Relaxed surfaces of ScErNi (Pm)

Miller indices refer to the conventional cell with roughly a = 6.6 Å, b = 4.6 Å, c = 8.1 Å, beta = 90.2°. A slab's termination, or an adsorbate's site, needn't be the most stable one. Unless it was free, the lattice is the bulk crystal's, which may come from another functional.

A (001) slab (8 Er, 8 Ni and 8 Sc atoms), relaxed in r2SCAN with the first 10 atoms held:
24
Lattice="4.5842 0 0 0 6.5968 0 0 0 30.1034" pbc="T T F"
Ni 0 1.738 12.174
Sc 0 5.752 12.324
Er 2.292 0.976 13.708
Ni 2.292 4.963 13.68
Er 0 3.312 14.378
Sc 0 6.566 15.726
Ni 2.292 1.795 16.3
Sc 2.292 4.403 16.335
Sc 0 2.535 17.618
Ni 0 5.093 17.751
Sc 0 0.293 7.709
Sc 2.292 4.237 8.169
Ni 2.292 1.772 8.438
Ni 0 5.118 9.481
Sc 0 2.584 9.631
Er 2.292 0.145 10.27
Er 2.292 3.49 11.542
Er 2.292 0.301 18.341
Er 2.292 3.621 19.637
Sc 0 6.12 20.233
Ni 0 2.07 20.492
Ni 2.292 5.291 21.443
Er 2.292 1.14 21.923
Er 0 3.97 22.414

A (001) slab (8 Er, 8 Ni and 8 Sc atoms), relaxed in r2SCAN with the first 10 atoms held:
24
Lattice="4.5842 0 0 0 6.5968 0 0 0 30.217" pbc="T T F"
Ni 2.292 1.645 12.418
Sc 2.292 4.253 12.453
Sc 0 2.385 13.735
Ni 0 4.943 13.869
Er 2.292 0.138 14.491
Er 2.292 3.479 15.726
Ni 0 1.738 16.378
Sc 0 5.752 16.528
Er 2.292 0.976 17.911
Ni 2.292 4.963 17.883
Er 2.292 2.916 7.667
Sc 0 5.619 8.385
Ni 0 1.511 8.577
Ni 2.292 4.666 9.612
Er 2.292 0.669 9.93
Er 0 3.161 10.477
Sc 0 6.42 11.882
Er 0 3.3 18.549
Sc 0 6.578 19.942
Sc 2.292 4.209 20.447
Ni 2.292 1.601 20.656
Ni 0 4.962 21.639
Sc 0 2.51 21.89
Er 2.292 6.409 22.568

A (010) slab (12 Er, 12 Ni and 12 Sc atoms), relaxed in r2SCAN with the first 12 atoms held:
36
Lattice="6.5968 0 0 0.1502 8.0856 0 0 0 26.7406" pbc="T T F"
Er 0.138 1.363 12.224
Er 3.479 2.597 12.224
Er 0.976 4.782 12.224
Ni 4.963 4.754 12.224
Ni 1.795 7.375 12.224
Sc 4.403 7.41 12.224
Sc 2.385 0.607 14.516
Ni 4.943 0.74 14.516
Ni 1.738 3.249 14.516
Sc 5.752 3.399 14.516
Er 3.312 5.452 14.516
Sc 6.566 6.8 14.516
Er 0.883 4.916 7.366
Sc 4.29 7.304 7.544
Er 0.229 1.384 7.743
Er 3.564 2.6 7.779
Ni 5.015 4.923 8.092
Ni 1.792 7.236 8.121
Ni 4.907 0.839 9.638
Ni 1.661 3.181 9.585
Sc 6.448 6.752 9.829
Sc 5.794 3.443 9.946
Er 3.179 5.453 9.887
Sc 2.391 0.602 9.971
Er 0.252 1.374 16.846
Er 0.955 4.752 16.754
Sc 4.359 7.461 16.812
Er 3.584 2.621 16.857
Ni 5.027 4.895 17.213
Ni 1.861 7.285 17.244
Ni 4.94 0.856 18.705
Ni 1.714 3.171 18.695
Sc 6.471 6.755 18.908
Er 3.18 5.488 19.043
Sc 5.863 3.253 19.216
Sc 2.454 0.807 19.252

A (100) slab (8 Er, 8 Ni and 8 Sc atoms), relaxed in r2SCAN with the first 9 atoms held:
24
Lattice="4.5842 0 0 0 8.087 0 0 0 27.6341" pbc="T T F"
Er 2.292 3.287 11.912
Ni 2.292 0.68 12.683
Ni 0 4.806 12.703
Sc 0 7.436 13.398
Er 0 2.574 14.236
Er 2.292 5.426 14.455
Sc 2.292 0.596 15.29
Ni 2.292 3.241 15.899
Ni 0 7.255 15.954
Er 0 2.867 7.758
Er 2.292 5.919 8.004
Sc 2.292 0.92 9
Ni 2.292 3.544 9.139
Ni 0 7.396 9.273
Sc 0 4.788 10.175
Sc 0 1.279 10.937
Er 2.292 6.748 11.187
Sc 0 4.68 16.579
Sc 0 1.455 17.26
Er 2.292 6.672 17.761
Ni 2.292 0.929 18.647
Er 2.292 3.471 18.817
Ni 0 5.434 18.851
Sc 0 7.999 19.772

A (210) slab (16 Er, 16 Ni and 16 Sc atoms), relaxed in r2SCAN with the first 24 atoms held:
48
Lattice="8.087 0 0 -0.1225 11.2944 0 0 0 24.6721" pbc="T T F"
Ni 0.709 4.695 10.317
Er 1.365 1.795 10.423
Er 2.539 7.431 10.439
Ni 3.158 10.315 10.355
Sc 3.383 4.251 10.934
Sc 0.528 9.909 10.92
Er 4.8 1.343 11.052
Sc 7.368 6.943 11.117
Sc 6.799 3.813 11.543
Ni 4.723 6.588 11.611
Er 5.391 9.42 11.6
Ni 7.407 0.892 11.678
Ni 3.281 2.742 13.032
Ni 0.709 8.416 12.994
Er 1.365 5.516 13.1
Er 2.539 11.152 13.116
Sc 0.651 2.335 13.597
Sc 3.383 7.973 13.611
Er 4.8 5.064 13.729
Sc 7.368 10.665 13.794
Sc 6.799 7.535 14.22
Er 5.513 1.847 14.277
Ni 4.723 10.309 14.288
Ni 7.407 4.614 14.355
Er 2.485 3.773 7.786
Er 1.285 9.439 7.773
Ni 0.968 1.07 7.979
Ni 2.908 6.71 7.981
Sc 3.524 0.621 8.308
Sc 0.408 6.246 8.322
Er 4.747 8.862 8.25
Sc 7.238 3.111 8.436
Sc 6.89 0.043 9.025
Ni 4.638 2.956 9.025
Er 5.265 5.686 9.009
Ni 7.322 8.558 9.096
Ni 0.748 0.754 15.607
Ni 3.345 6.379 15.64
Er 2.785 3.591 15.709
Er 1.265 9.239 15.7
Sc 3.382 0.496 16.275
Sc 0.754 6.122 16.251
Sc 7.634 3.022 16.41
Er 4.598 8.725 16.421
Ni 7.121 8.217 16.607
Ni 5.14 2.625 16.685
Sc 6.666 11.221 16.777
Er 5.585 5.541 16.892

A (102) slab (12 Er, 12 Ni and 12 Sc atoms), relaxed in r2SCAN with the first 12 atoms held:
36
Lattice="4.5842 0 0 0 15.3462 0 0 0 25.1915" pbc="T T F"
Sc 0 6.13 11.116
Sc 0 12.838 11.272
Er 0 9.682 11.732
Ni 2.292 11.452 12.008
Ni 0 3.811 12.061
Ni 0 15.112 12.505
Ni 2.292 7.38 12.566
Er 2.292 1.588 12.868
Er 2.292 13.656 13.407
Er 2.292 5.006 13.534
Sc 2.292 9.577 13.97
Sc 0 7.314 14.076
Sc 0 0.541 7.824
Sc 0 7.134 7.882
Er 0 3.942 8.262
Ni 2.292 5.766 8.596
Ni 0 13.597 8.932
Ni 2.292 1.886 8.955
Ni 0 9.355 9.214
Er 2.292 11.357 9.249
Er 2.292 8.01 9.953
Er 2.292 14.771 9.993
Sc 2.292 4.021 10.497
Sc 0 1.716 10.611
Sc 0 11.736 14.609
Sc 0 3.236 14.728
Er 0 0.05 15.107
Ni 2.292 1.888 15.376
Ni 0 9.392 15.599
Ni 0 5.47 15.956
Ni 2.292 13.106 16.133
Er 2.292 7.256 16.318
Er 2.292 3.98 16.885
Er 2.292 10.625 16.93
Sc 2.292 0.09 17.248
Sc 0 13.113 17.403

A (201) slab (16 Er, 16 Ni and 16 Sc atoms), relaxed in r2SCAN with the first 16 atoms held:
48
Lattice="4.5842 0 0 0 17.3538 0 0 0 27.0972" pbc="T T F"
Er 2.292 6.322 11.622
Ni 2.292 1.259 11.786
Ni 0 8.584 12.312
Er 0 3.601 12.503
Sc 0 11.006 12.95
Sc 0 0.3 12.954
Er 2.292 13.251 13.156
Ni 0 14.957 13.31
Ni 2.292 4.85 13.787
Sc 0 6.4 14.031
Sc 2.292 2.173 14.229
Er 2.292 8.654 14.208
Er 2.292 16.196 14.695
Ni 2.292 11.133 14.86
Ni 0 1.104 15.386
Er 0 13.475 15.576
Sc 0 3.081 7.831
Sc 2.292 16.949 7.819
Er 2.292 6.051 8.199
Ni 2.292 1.706 8.603
Er 2.292 13.866 8.569
Ni 2.292 8.655 9.038
Ni 0 15.702 9.083
Er 0 10.946 9.406
Ni 0 5.037 9.57
Sc 0 0.897 9.874
Sc 0 7.691 9.929
Er 2.292 3.472 10.222
Ni 2.292 12.282 10.607
Sc 0 13.826 10.937
Er 2.292 16.116 11.025
Sc 2.292 9.641 11.25
Sc 0 10.156 15.944
Sc 0 3.546 16.124
Er 2.292 5.794 16.234
Ni 0 7.473 16.562
Sc 0 16.278 16.962
Er 2.292 1.418 17.295
Sc 2.292 12.054 17.27
Ni 2.292 14.703 17.409
Er 2.292 8.756 17.804
Ni 2.292 3.974 18.181
Ni 0 11.182 18.155
Er 0 5.807 18.635
Ni 0 0.507 18.689
Sc 0 13.725 18.765
Sc 0 2.745 19.358
Er 2.292 16.442 19.476
